Relaxed structures from a DFT study of SO2 adsorbed on bare Mo(110)

They can include metastable forms and reference structures, such as a clean host or a free molecule. Learned potentials proposed many of the starting structures, and made any amorphous part.

A slab (Mo64O2S), relaxed in r2SCAN+rVV10 with the first 32 atoms held:
67
Lattice="10.8912 0 0 -3.6304 10.2683 0 0 0 24" pbc="T T F"
Mo 0.908 1.284 5
Mo 3.63 1.284 5
Mo 6.353 1.284 5
Mo 9.076 1.284 5
Mo 0 3.851 5
Mo 2.723 3.851 5
Mo 5.446 3.851 5
Mo 8.168 3.851 5
Mo -0.908 6.418 5
Mo 1.815 6.418 5
Mo 4.538 6.418 5
Mo 7.261 6.418 5
Mo -1.815 8.985 5
Mo 0.908 8.985 5
Mo 3.63 8.985 5
Mo 6.353 8.985 5
Mo 0 0 7.223
Mo 2.723 0 7.223
Mo 5.446 0 7.223
Mo 8.168 0 7.223
Mo -0.908 2.567 7.223
Mo 1.815 2.567 7.223
Mo 4.538 2.567 7.223
Mo 7.261 2.567 7.223
Mo -1.815 5.134 7.223
Mo 0.908 5.134 7.223
Mo 3.63 5.134 7.223
Mo 6.353 5.134 7.223
Mo -2.723 7.701 7.223
Mo 0 7.701 7.223
Mo 2.723 7.701 7.223
Mo 5.446 7.701 7.223
Mo 3.607 1.251 9.402
Mo 9.069 1.289 9.444
Mo 0.004 3.851 9.447
Mo 1.823 6.413 9.444
Mo 7.271 6.432 9.447
Mo 3.63 8.989 9.447
Mo 0.902 1.283 9.451
Mo 6.345 1.283 9.457
Mo 2.725 3.843 9.457
Mo 5.451 3.858 9.491
Mo 8.154 3.856 9.472
Mo -0.906 6.415 9.46
Mo 4.548 6.406 9.472
Mo -1.819 8.979 9.458
Mo 0.909 8.98 9.451
Mo 6.35 8.986 9.46
Mo 0.006 0.009 11.579
Mo 2.725 0.003 11.564
Mo 8.152 0.038 11.585
Mo 4.505 2.521 11.585
Mo -0.902 2.592 11.58
Mo 1.807 2.57 11.59
Mo 0.949 5.131 11.585
Mo -1.802 5.165 11.563
Mo -2.71 7.719 11.587
Mo 0.007 7.71 11.579
Mo 2.744 7.714 11.58
Mo 5.47 7.724 11.563
Mo 1.821 10.261 11.59
Mo 7.332 2.546 11.67
Mo 3.587 5.194 11.67
Mo 6.381 5.173 11.688
O 6.808 3.691 13.364
O 4.84 5.082 13.365
S 5.192 3.491 13.681

A slab (Mo64O2S), relaxed in r2SCAN+rVV10 with the first 32 atoms held:
67
Lattice="10.8912 0 0 -3.6304 10.2683 0 0 0 24" pbc="T T F"
Mo 0.908 1.284 5
Mo 3.63 1.284 5
Mo 6.353 1.284 5
Mo 9.076 1.284 5
Mo 0 3.851 5
Mo 2.723 3.851 5
Mo 5.446 3.851 5
Mo 8.168 3.851 5
Mo -0.908 6.418 5
Mo 1.815 6.418 5
Mo 4.538 6.418 5
Mo 7.261 6.418 5
Mo -1.815 8.985 5
Mo 0.908 8.985 5
Mo 3.63 8.985 5
Mo 6.353 8.985 5
Mo 0 0 7.223
Mo 2.723 0 7.223
Mo 5.446 0 7.223
Mo 8.168 0 7.223
Mo -0.908 2.567 7.223
Mo 1.815 2.567 7.223
Mo 4.538 2.567 7.223
Mo 7.261 2.567 7.223
Mo -1.815 5.134 7.223
Mo 0.908 5.134 7.223
Mo 3.63 5.134 7.223
Mo 6.353 5.134 7.223
Mo -2.723 7.701 7.223
Mo 0 7.701 7.223
Mo 2.723 7.701 7.223
Mo 5.446 7.701 7.223
Mo 6.353 1.288 9.447
Mo 2.7 3.818 9.403
Mo 8.162 3.857 9.444
Mo -0.903 6.419 9.447
Mo 0.916 8.98 9.444
Mo 6.363 8.999 9.446
Mo 0.904 1.277 9.459
Mo 3.632 1.279 9.451
Mo 9.073 1.285 9.46
Mo -0.005 3.85 9.45
Mo 5.438 3.85 9.456
Mo 1.817 6.41 9.457
Mo 4.543 6.425 9.491
Mo 7.247 6.423 9.472
Mo -1.813 8.982 9.46
Mo 3.64 8.973 9.471
Mo 0.012 0.017 11.587
Mo 2.73 0.007 11.579
Mo 5.467 0.012 11.58
Mo 8.195 0.021 11.562
Mo -0.902 2.576 11.579
Mo 1.816 2.568 11.565
Mo 4.544 2.559 11.589
Mo 7.243 2.604 11.586
Mo 0.899 5.136 11.589
Mo 3.598 5.087 11.585
Mo -1.81 5.158 11.58
Mo -2.71 7.732 11.563
Mo 0.043 7.698 11.585
Mo 6.424 5.111 11.671
Mo 5.471 7.737 11.687
Mo 2.679 7.759 11.671
O 5.898 6.251 13.369
O 3.929 7.645 13.369
S 4.283 6.057 13.685

A slab (Mo64O2S), relaxed in r2SCAN+rVV10 with the first 32 atoms held:
67
Lattice="10.8912 0 0 -3.6304 10.2683 0 0 0 24" pbc="T T F"
Mo 0.908 1.284 5
Mo 3.63 1.284 5
Mo 6.353 1.284 5
Mo 9.076 1.284 5
Mo 0 3.851 5
Mo 2.723 3.851 5
Mo 5.446 3.851 5
Mo 8.168 3.851 5
Mo -0.908 6.418 5
Mo 1.815 6.418 5
Mo 4.538 6.418 5
Mo 7.261 6.418 5
Mo -1.815 8.985 5
Mo 0.908 8.985 5
Mo 3.63 8.985 5
Mo 6.353 8.985 5
Mo 0 0 7.223
Mo 2.723 0 7.223
Mo 5.446 0 7.223
Mo 8.168 0 7.223
Mo -0.908 2.567 7.223
Mo 1.815 2.567 7.223
Mo 4.538 2.567 7.223
Mo 7.261 2.567 7.223
Mo -1.815 5.134 7.223
Mo 0.908 5.134 7.223
Mo 3.63 5.134 7.223
Mo 6.353 5.134 7.223
Mo -2.723 7.701 7.223
Mo 0 7.701 7.223
Mo 2.723 7.701 7.223
Mo 5.446 7.701 7.223
Mo 3.641 1.282 9.449
Mo 6.369 1.262 9.45
Mo 0.021 3.889 9.441
Mo -0.889 6.421 9.449
Mo 1.831 6.423 9.431
Mo 4.533 6.419 9.436
Mo 3.608 8.962 9.414
Mo 0.913 1.277 9.463
Mo 9.083 1.277 9.461
Mo 5.473 3.836 9.474
Mo 8.188 3.838 9.509
Mo 2.733 3.859 9.46
Mo 7.26 6.418 9.452
Mo -1.832 8.988 9.46
Mo 0.9 8.984 9.454
Mo 6.342 8.992 9.467
Mo 1.924 2.499 11.58
Mo 4.584 2.54 11.577
Mo -0.72 2.585 11.639
Mo 3.605 5.114 11.576
Mo 6.303 5.169 11.613
Mo -0.009 7.699 11.567
Mo 2.717 7.673 11.563
Mo 5.438 7.679 11.574
Mo 8.154 7.713 11.566
Mo 4.486 10.216 11.6
Mo -0.913 10.258 11.589
Mo 1.837 10.262 11.58
Mo 10.874 0.025 11.684
Mo 7.303 2.551 11.734
Mo 0.885 5.125 11.654
Mo 9.03 5.174 11.693
O -0.462 4.236 12.841
O 7.586 4.245 12.828
S 9.178 1.18 13.334

A slab (Mo64O2S), relaxed in rev-vdW-DF2 with the first 32 atoms held:
67
Lattice="10.9054 0 0 -3.6351 10.2817 0 0 0 24.0312" pbc="T T F"
Mo 0.909 1.286 5.007
Mo 3.635 1.286 5.007
Mo 6.361 1.286 5.007
Mo 9.088 1.286 5.007
Mo 0 3.856 5.007
Mo 2.727 3.856 5.007
Mo 5.453 3.856 5.007
Mo 8.179 3.856 5.007
Mo -0.909 6.426 5.007
Mo 1.817 6.426 5.007
Mo 4.544 6.426 5.007
Mo 7.27 6.426 5.007
Mo -1.817 8.997 5.007
Mo 0.909 8.997 5.007
Mo 3.635 8.997 5.007
Mo 6.361 8.997 5.007
Mo 0 0 7.232
Mo 2.727 0 7.232
Mo 5.453 0 7.232
Mo 8.179 0 7.232
Mo -0.909 2.57 7.232
Mo 1.817 2.57 7.232
Mo 4.544 2.57 7.232
Mo 7.27 2.57 7.232
Mo -1.817 5.141 7.232
Mo 0.909 5.141 7.232
Mo 3.635 5.141 7.232
Mo 6.361 5.141 7.232
Mo -2.727 7.711 7.232
Mo 0 7.711 7.232
Mo 2.727 7.711 7.232
Mo 5.453 7.711 7.232
Mo 3.613 1.253 9.408
Mo 0.904 1.286 9.461
Mo 6.352 1.287 9.47
Mo 9.082 1.29 9.452
Mo 2.731 3.847 9.469
Mo 0.004 3.856 9.458
Mo 5.458 3.864 9.505
Mo 8.165 3.864 9.484
Mo -0.905 6.425 9.47
Mo 1.824 6.421 9.452
Mo 4.557 6.415 9.484
Mo 7.28 6.44 9.457
Mo -1.821 8.991 9.47
Mo 0.911 8.992 9.461
Mo 3.635 9.001 9.458
Mo 6.359 9 9.47
Mo 0.005 0.012 11.591
Mo 2.728 0.002 11.575
Mo 8.166 0.033 11.599
Mo 4.51 2.523 11.614
Mo -0.902 2.591 11.592
Mo 1.812 2.574 11.605
Mo 0.944 5.139 11.599
Mo -1.8 5.176 11.581
Mo -2.716 7.725 11.598
Mo 0.01 7.719 11.591
Mo 2.744 7.725 11.592
Mo 5.48 7.739 11.581
Mo 1.823 10.277 11.604
Mo 7.352 2.554 11.676
Mo 3.593 5.212 11.676
Mo 6.391 5.182 11.719
O 6.855 3.734 13.333
O 4.87 5.137 13.334
S 5.173 3.459 13.687

A slab (Mo64O2S), relaxed in vdW-DF2 with the first 32 atoms held:
67
Lattice="11.1831 0 0 -3.7277 10.5435 0 0 0 24.6432" pbc="T T F"
Mo 0.932 1.318 5.134
Mo 3.727 1.318 5.134
Mo 6.523 1.318 5.134
Mo 9.319 1.318 5.134
Mo 0 3.954 5.134
Mo 2.796 3.954 5.134
Mo 5.592 3.954 5.134
Mo 8.387 3.954 5.134
Mo -0.932 6.59 5.134
Mo 1.864 6.59 5.134
Mo 4.66 6.59 5.134
Mo 7.456 6.59 5.134
Mo -1.864 9.226 5.134
Mo 0.932 9.226 5.134
Mo 3.727 9.226 5.134
Mo 6.523 9.226 5.134
Mo 0 0 7.417
Mo 2.796 0 7.417
Mo 5.592 0 7.417
Mo 8.387 0 7.417
Mo -0.932 2.636 7.417
Mo 1.864 2.636 7.417
Mo 4.66 2.636 7.417
Mo 7.456 2.636 7.417
Mo -1.864 5.272 7.417
Mo 0.932 5.272 7.417
Mo 3.727 5.272 7.417
Mo 6.523 5.272 7.417
Mo -2.796 7.907 7.417
Mo 0 7.907 7.417
Mo 2.796 7.907 7.417
Mo 5.592 7.907 7.417
Mo 0.946 1.306 9.715
Mo 3.733 1.326 9.71
Mo 6.519 1.312 9.702
Mo 9.312 1.317 9.719
Mo 0.018 3.947 9.726
Mo 2.792 3.948 9.702
Mo 5.616 3.988 9.697
Mo 8.399 3.951 9.715
Mo -0.915 6.579 9.691
Mo 1.866 6.583 9.719
Mo 4.653 6.599 9.715
Mo 7.451 6.583 9.737
Mo -1.889 9.189 9.671
Mo 0.917 9.235 9.715
Mo 3.716 9.24 9.726
Mo 6.508 9.238 9.691
Mo 8.354 0.015 11.894
Mo -0.787 2.539 11.892
Mo 4.707 2.703 11.885
Mo 0.957 5.245 11.894
Mo -0.013 7.883 11.901
Mo 8.386 7.906 11.857
Mo 2.656 8.012 11.892
Mo -0.998 10.449 11.909
Mo 7.437 10.523 11.901
Mo 5.599 0.018 11.985
Mo 1.879 2.649 11.985
Mo 7.47 2.63 11.962
Mo -1.834 5.284 11.962
Mo 3.718 5.284 11.962
Mo 6.529 5.28 11.976
Mo 5.593 7.94 11.962
O 7.935 4.289 13.131
O 5.126 6.275 13.132
S 3.721 1.308 13.66

A slab (Mo64O2S), relaxed in rev-vdW-DF2 with the first 32 atoms held:
67
Lattice="10.9054 0 0 -3.6351 10.2817 0 0 0 24.0312" pbc="T T F"
Mo 0.909 1.286 5.007
Mo 3.635 1.286 5.007
Mo 6.361 1.286 5.007
Mo 9.088 1.286 5.007
Mo 0 3.856 5.007
Mo 2.727 3.856 5.007
Mo 5.453 3.856 5.007
Mo 8.179 3.856 5.007
Mo -0.909 6.426 5.007
Mo 1.817 6.426 5.007
Mo 4.544 6.426 5.007
Mo 7.27 6.426 5.007
Mo -1.817 8.997 5.007
Mo 0.909 8.997 5.007
Mo 3.635 8.997 5.007
Mo 6.361 8.997 5.007
Mo 0 0 7.232
Mo 2.727 0 7.232
Mo 5.453 0 7.232
Mo 8.179 0 7.232
Mo -0.909 2.57 7.232
Mo 1.817 2.57 7.232
Mo 4.544 2.57 7.232
Mo 7.27 2.57 7.232
Mo -1.817 5.141 7.232
Mo 0.909 5.141 7.232
Mo 3.635 5.141 7.232
Mo 6.361 5.141 7.232
Mo -2.727 7.711 7.232
Mo 0 7.711 7.232
Mo 2.727 7.711 7.232
Mo 5.453 7.711 7.232
Mo 0.021 3.894 9.45
Mo 1.834 6.429 9.441
Mo 4.54 6.427 9.445
Mo 3.61 8.973 9.421
Mo 0.913 1.279 9.475
Mo 3.647 1.284 9.46
Mo 6.379 1.264 9.46
Mo 9.096 1.279 9.471
Mo 5.482 3.84 9.486
Mo 8.2 3.842 9.523
Mo 2.737 3.863 9.47
Mo -0.89 6.429 9.46
Mo 7.27 6.426 9.463
Mo -1.835 8.999 9.47
Mo 0.9 8.996 9.466
Mo 6.35 9.004 9.477
Mo 1.933 2.501 11.594
Mo 4.593 2.539 11.595
Mo 3.609 5.12 11.591
Mo 6.304 5.18 11.624
Mo -0.01 7.709 11.58
Mo 2.72 7.681 11.575
Mo 5.442 7.691 11.589
Mo 8.163 7.724 11.583
Mo 4.491 10.226 11.608
Mo -0.911 10.27 11.605
Mo 1.84 10.275 11.594
Mo 10.894 0.02 11.696
Mo -0.712 2.594 11.655
Mo 7.32 2.554 11.748
Mo 0.893 5.126 11.663
Mo 9.038 5.181 11.707
O -0.467 4.253 12.865
O 7.584 4.253 12.85
S 9.2 1.172 13.349

A slab (Mo64O2S), relaxed in vdW-DF2 with the first 32 atoms held:
67
Lattice="11.1831 0 0 -3.7277 10.5435 0 0 0 24.6432" pbc="T T F"
Mo 0.932 1.318 5.134
Mo 3.727 1.318 5.134
Mo 6.523 1.318 5.134
Mo 9.319 1.318 5.134
Mo 0 3.954 5.134
Mo 2.796 3.954 5.134
Mo 5.592 3.954 5.134
Mo 8.387 3.954 5.134
Mo -0.932 6.59 5.134
Mo 1.864 6.59 5.134
Mo 4.66 6.59 5.134
Mo 7.456 6.59 5.134
Mo -1.864 9.226 5.134
Mo 0.932 9.226 5.134
Mo 3.727 9.226 5.134
Mo 6.523 9.226 5.134
Mo 0 0 7.417
Mo 2.796 0 7.417
Mo 5.592 0 7.417
Mo 8.387 0 7.417
Mo -0.932 2.636 7.417
Mo 1.864 2.636 7.417
Mo 4.66 2.636 7.417
Mo 7.456 2.636 7.417
Mo -1.864 5.272 7.417
Mo 0.932 5.272 7.417
Mo 3.727 5.272 7.417
Mo 6.523 5.272 7.417
Mo -2.796 7.907 7.417
Mo 0 7.907 7.417
Mo 2.796 7.907 7.417
Mo 5.592 7.907 7.417
Mo 0.934 1.315 9.711
Mo 3.74 1.315 9.7
Mo 6.536 1.295 9.695
Mo 9.336 1.314 9.74
Mo 5.611 3.944 9.724
Mo 0.012 3.991 9.704
Mo 2.798 3.966 9.714
Mo -0.91 6.588 9.701
Mo 1.883 6.596 9.687
Mo 4.653 6.597 9.689
Mo 7.452 6.592 9.7
Mo -1.871 9.221 9.7
Mo 0.926 9.222 9.707
Mo 3.705 9.219 9.681
Mo 6.508 9.237 9.726
Mo 8.41 3.942 9.762
Mo 8.326 0.029 11.948
Mo 1.957 2.557 11.877
Mo 4.699 2.606 11.884
Mo 3.681 5.256 11.89
Mo 6.429 5.355 11.923
Mo -2.795 7.906 11.874
Mo -0.005 7.903 11.874
Mo 2.793 7.887 11.876
Mo 5.586 7.884 11.886
Mo -0.924 10.521 11.898
Mo 1.907 10.537 11.897
Mo -0.732 2.616 12.022
Mo 7.415 2.653 12.004
Mo 0.902 5.251 11.97
Mo 9.253 5.312 11.997
Mo -3.672 10.502 11.98
O 7.737 4.348 13.138
O -0.51 4.358 13.179
S 9.771 0.93 13.752
